Relaxed crystal structures

PbSi6 (R-3m), relaxed in r2SCAN:
{"group": "R-3m", "cell": {"a": 3.827, "c": 35.032}, "sites": [["Pb", "3a", 0, 0, 0], ["Si", "6c", 0, 0, 0.1779], ["Si", "6c", 0, 0, 0.2453], ["Si", "6c", 0, 0, 0.3967]]}

PbSi6 (Cmcm), relaxed in r2SCAN:
{"group": "Cmcm", "cell": {"a": 3.877, "b": 11.02, "c": 12.803}, "sites": [["Pb", "4c", 0, 0.2933, 0.25], ["Si", "8f", 0, 0.2423, 0.5554], ["Si", "8f", 0, 0.5688, 0.3427], ["Si", "8f", 0, 0.03, 0.5902]]}

PbSi6 (R-3), relaxed in r2SCAN:
{"group": "R-3", "cell": {"a": 10.536, "c": 9.714}, "sites": [["Pb", "6c", 0, 0, 0.1474], ["Si", "18f", 0.1382, 0.429, 0.1327], ["Si", "18f", 0.8736, 0.5926, 0.1103]]}

PbSi6 (R-3m), relaxed in r2SCAN:
{"group": "R-3m", "cell": {"a": 3.807, "c": 76.434}, "sites": [["Pb", "6c", 0, 0, 0.1448], ["Si", "6c", 0, 0, 0.0154], ["Si", "6c", 0, 0, 0.3074], ["Si", "6c", 0, 0, 0.2765], ["Si", "6c", 0, 0, 0.4006], ["Si", "6c", 0, 0, 0.4315], ["Si", "6c", 0, 0, 0.1086]]}

PbSi6 (P-3m1), relaxed in r2SCAN:
{"group": "P-3m1", "cell": {"a": 3.834, "c": 132.425}, "sites": [["Pb", "2d", "2/3", "1/3", 0.4009], ["Pb", "2d", "1/3", "2/3", 0.4202], ["Pb", "2c", 0, 0, 0.4403], ["Pb", "2d", "2/3", "1/3", 0.4602], ["Pb", "2d", "1/3", "2/3", 0.4801], ["Pb", "1b", 0, 0, 0.5], ["Si", "2d", "1/3", "2/3", 0.003], ["Si", "2d", "1/3", "2/3", 0.0208], ["Si", "2c", 0, 0, 0.0268], ["Si", "2c", 0, 0, 0.0446], ["Si", "2d", "2/3", "1/3", 0.0505], ["Si", "2d", "2/3", "1/3", 0.0683], ["Si", "2d", "1/3", "2/3", 0.0743], ["Si", "2d", "1/3", "2/3", 0.0921], ["Si", "2c", 0, 0, 0.0981], ["Si", "2c", 0, 0, 0.1159], ["Si", "2d", "2/3", "1/3", 0.1219], ["Si", "2d", "2/3", "1/3", 0.1397], ["Si", "2d", "1/3", "2/3", 0.1456], ["Si", "2d", "1/3", "2/3", 0.1634], ["Si", "2c", 0, 0, 0.1694], ["Si", "2c", 0, 0, 0.1872], ["Si", "2d", "2/3", "1/3", 0.1932], ["Si", "2d", "2/3", "1/3", 0.211], ["Si", "2d", "1/3", "2/3", 0.217], ["Si", "2d", "1/3", "2/3", 0.2348], ["Si", "2c", 0, 0, 0.2407], ["Si", "2c", 0, 0, 0.2585], ["Si", "2d", "2/3", "1/3", 0.2645], ["Si", "2d", "2/3", "1/3", 0.2823], ["Si", "2d", "1/3", "2/3", 0.2883], ["Si", "2d", "1/3", "2/3", 0.3061], ["Si", "2c", 0, 0, 0.3121], ["Si", "2c", 0, 0, 0.3299], ["Si", "2d", "2/3", "1/3", 0.3358], ["Si", "2d", "2/3", "1/3", 0.3536], ["Si", "2d", "1/3", "2/3", 0.3596], ["Si", "2d", "1/3", "2/3", 0.3774], ["Si", "2c", 0, 0, 0.3839]]}

PbSi6 (Cmmm), relaxed in r2SCAN:
{"group": "Cmmm", "cell": {"a": 3.837, "b": 228.705, "c": 3.842}, "sites": [["Pb", "2a", 0, 0, 0], ["Pb", "4j", 0.5, 0.0094, 0.5], ["Pb", "4i", 0, 0.0189, 0], ["Pb", "4j", 0.5, 0.0284, 0.5], ["Pb", "4i", 0, 0.0376, 0], ["Pb", "4j", 0.5, 0.0475, 0.5], ["Si", "4i", 0.5, 0.0563, 0], ["Si", "4i", 0, 0.0621, 0], ["Si", "4j", 0, 0.0681, 0.5], ["Si", "4j", 0.5, 0.0741, 0.5], ["Si", "4i", 0.5, 0.0801, 0], ["Si", "4i", 0, 0.086, 0], ["Si", "4j", 0, 0.092, 0.5], ["Si", "4j", 0.5, 0.098, 0.5], ["Si", "4i", 0.5, 0.1039, 0], ["Si", "4i", 0, 0.1099, 0], ["Si", "4j", 0, 0.1158, 0.5], ["Si", "4j", 0.5, 0.1218, 0.5], ["Si", "4i", 0.5, 0.1278, 0], ["Si", "4i", 0, 0.1337, 0], ["Si", "4j", 0, 0.1397, 0.5], ["Si", "4j", 0.5, 0.1457, 0.5], ["Si", "4i", 0.5, 0.1516, 0], ["Si", "4i", 0, 0.1576, 0], ["Si", "4j", 0, 0.1635, 0.5], ["Si", "4j", 0.5, 0.1695, 0.5], ["Si", "4i", 0.5, 0.1755, 0], ["Si", "4i", 0, 0.1814, 0], ["Si", "4j", 0, 0.1874, 0.5], ["Si", "4j", 0.5, 0.1934, 0.5], ["Si", "4i", 0.5, 0.1993, 0], ["Si", "4i", 0, 0.2053, 0], ["Si", "4j", 0, 0.2112, 0.5], ["Si", "4j", 0.5, 0.2172, 0.5], ["Si", "4i", 0.5, 0.2232, 0], ["Si", "4i", 0, 0.2291, 0], ["Si", "4j", 0, 0.2351, 0.5], ["Si", "4j", 0.5, 0.2411, 0.5], ["Si", "4i", 0.5, 0.247, 0]]}

PbSi6 (P21/m), relaxed in r2SCAN:
{"group": "P2_1/m", "cell": {"a": 6.661, "b": 3.839, "c": 61.035, "beta": 90.06}, "sites": [["Pb", "2e", 0.8084, 0.25, 0.4122], ["Pb", "2e", 0.1888, 0.75, 0.4107], ["Pb", "2e", 0.186, 0.25, 0.4689], ["Pb", "2e", 0.5378, 0.75, 0.4458], ["Pb", "2e", 0.6991, 0.25, 0.4891], ["Si", "2e", 0.0835, 0.25, 0.0065], ["Si", "2e", 0.5835, 0.75, 0.0065], ["Si", "2e", 0.0839, 0.25, 0.0451], ["Si", "2e", 0.5839, 0.75, 0.0451], ["Si", "2e", 0.7508, 0.25, 0.058], ["Si", "2e", 0.2508, 0.75, 0.058], ["Si", "2e", 0.7512, 0.25, 0.0966], ["Si", "2e", 0.2512, 0.75, 0.0966], ["Si", "2e", 0.4181, 0.25, 0.1095], ["Si", "2e", 0.9182, 0.75, 0.1096], ["Si", "2e", 0.4185, 0.25, 0.1481], ["Si", "2e", 0.9186, 0.75, 0.1482], ["Si", "2e", 0.0856, 0.25, 0.1611], ["Si", "2e", 0.5854, 0.75, 0.1611], ["Si", "2e", 0.086, 0.25, 0.1997], ["Si", "2e", 0.5857, 0.75, 0.1997], ["Si", "2e", 0.7527, 0.25, 0.2126], ["Si", "2e", 0.253, 0.75, 0.2127], ["Si", "2e", 0.753, 0.25, 0.2512], ["Si", "2e", 0.2534, 0.75, 0.2513], ["Si", "2e", 0.4206, 0.25, 0.2643], ["Si", "2e", 0.9197, 0.75, 0.2641], ["Si", "2e", 0.4209, 0.25, 0.3029], ["Si", "2e", 0.9191, 0.75, 0.3027], ["Si", "2e", 0.0865, 0.25, 0.3153], ["Si", "2e", 0.5874, 0.75, 0.316], ["Si", "2e", 0.0882, 0.25, 0.3539], ["Si", "2e", 0.5908, 0.75, 0.3548], ["Si", "2e", 0.7578, 0.25, 0.3675], ["Si", "2e", 0.2558, 0.75, 0.3666]]}

PbSi6 (R-3m), relaxed in r2SCAN:
{"group": "R-3m", "cell": {"a": 3.832, "c": 219.154}, "sites": [["Pb", "6c", 0, 0, 0.018], ["Pb", "6c", 0, 0, 0.3272], ["Pb", "6c", 0, 0, 0.3635], ["Si", "6c", 0, 0, 0.0463], ["Si", "6c", 0, 0, 0.0571], ["Si", "6c", 0, 0, 0.0894], ["Si", "6c", 0, 0, 0.1002], ["Si", "6c", 0, 0, 0.1325], ["Si", "6c", 0, 0, 0.1433], ["Si", "6c", 0, 0, 0.1757], ["Si", "6c", 0, 0, 0.1864], ["Si", "6c", 0, 0, 0.2188], ["Si", "6c", 0, 0, 0.2295], ["Si", "6c", 0, 0, 0.2619], ["Si", "6c", 0, 0, 0.2727], ["Si", "6c", 0, 0, 0.3761], ["Si", "6c", 0, 0, 0.4084], ["Si", "6c", 0, 0, 0.4191], ["Si", "6c", 0, 0, 0.4515], ["Si", "6c", 0, 0, 0.4622], ["Si", "6c", 0, 0, 0.4946]]}
